Relaxed crystal structures

CdMnBr4 (R-3m), relaxed in r2SCAN+rVV10:
{"group": "R-3m", "cell": {"a": 3.906, "c": 37.668}, "sites": [["Cd", "3a", 0, 0, 0], ["Mn", "3b", 0, 0, 0.5], ["Br", "6c", 0, 0, 0.206], ["Br", "6c", 0, 0, 0.3759]]}

Cd2Mn3O8 (C2/m), relaxed in r2SCAN+rVV10:
{"group": "C2/m", "cell": {"a": 10.766, "b": 5.775, "c": 4.912, "beta": 109.19}, "sites": [["Cd", "4i", 0.7221, 0, 0.6624], ["Mn", "2c", 0, 0, 0.5], ["Mn", "4g", 0, 0.2595, 0], ["O", "8j", 0.1024, 0.223, 0.3904], ["O", "4i", 0.0977, 0, 0.902], ["O", "4i", 0.6038, 0, 0.9532]]}

CdMoBr6 (C2), relaxed in r2SCAN+rVV10:
{"group": "C2", "cell": {"a": 6.655, "b": 11.66, "c": 6.495, "beta": 109.74}, "sites": [["Mo", "2a", 0, 0.1667, 0], ["Cd", "2a", 0, 0.8393, 0], ["Br", "4c", 0.2337, 0.0142, 0.2507], ["Br", "4c", 0.2354, 0.3217, 0.2464], ["Br", "4c", 0.768, 0.1676, 0.2385]]}

CdNbBr6 (P312), relaxed in r2SCAN+rVV10:
{"group": "P312", "cell": {"a": 6.708, "c": 6.177}, "sites": [["Nb", "1a", 0, 0, 0], ["Cd", "1c", "1/3", "2/3", 0], ["Br", "6l", 0.3137, 0.3114, 0.2438]]}

CdMoBr6 (P312), relaxed in r2SCAN+rVV10:
{"group": "P312", "cell": {"a": 6.667, "c": 6.083}, "sites": [["Mo", "1a", 0, 0, 0], ["Cd", "1c", "1/3", "2/3", 0], ["Br", "6l", 0.3116, 0.3088, 0.2455]]}

CdTcBr6 (P312), relaxed in r2SCAN+rVV10:
{"group": "P312", "cell": {"a": 6.655, "c": 6.21}, "sites": [["Tc", "1a", 0, 0, 0], ["Cd", "1c", "1/3", "2/3", 0], ["Br", "6l", 0.3072, 0.3057, 0.2394]]}

CdVBr6 (C2), relaxed in r2SCAN+rVV10:
{"group": "C2", "cell": {"a": 6.545, "b": 11.673, "c": 6.409, "beta": 108.6}, "sites": [["V", "2a", 0, 0.1667, 0], ["Cd", "2a", 0, 0.8447, 0], ["Br", "4c", 0.2316, 0.0211, 0.246], ["Br", "4c", 0.2311, 0.3219, 0.2433], ["Br", "4c", 0.7741, 0.1722, 0.238]]}

MnTiBr4 (P-3m1), relaxed in r2SCAN+rVV10:
{"group": "P-3m1", "cell": {"a": 3.813, "c": 12.504}, "sites": [["Ti", "1a", 0, 0, 0], ["Mn", "1b", 0, 0, 0.5], ["Br", "2d", "1/3", "2/3", 0.1224], ["Br", "2d", "1/3", "2/3", 0.6217]]}

CdRuBr6 (C2), relaxed in r2SCAN+rVV10:
{"group": "C2", "cell": {"a": 6.606, "b": 11.576, "c": 6.393, "beta": 109.48}, "sites": [["Ru", "2a", 0, 0.1667, 0], ["Cd", "2a", 0, 0.8389, 0], ["Br", "4c", 0.2315, 0.0173, 0.2473], ["Br", "4c", 0.2289, 0.3204, 0.2451], ["Br", "4c", 0.7717, 0.1666, 0.2373]]}
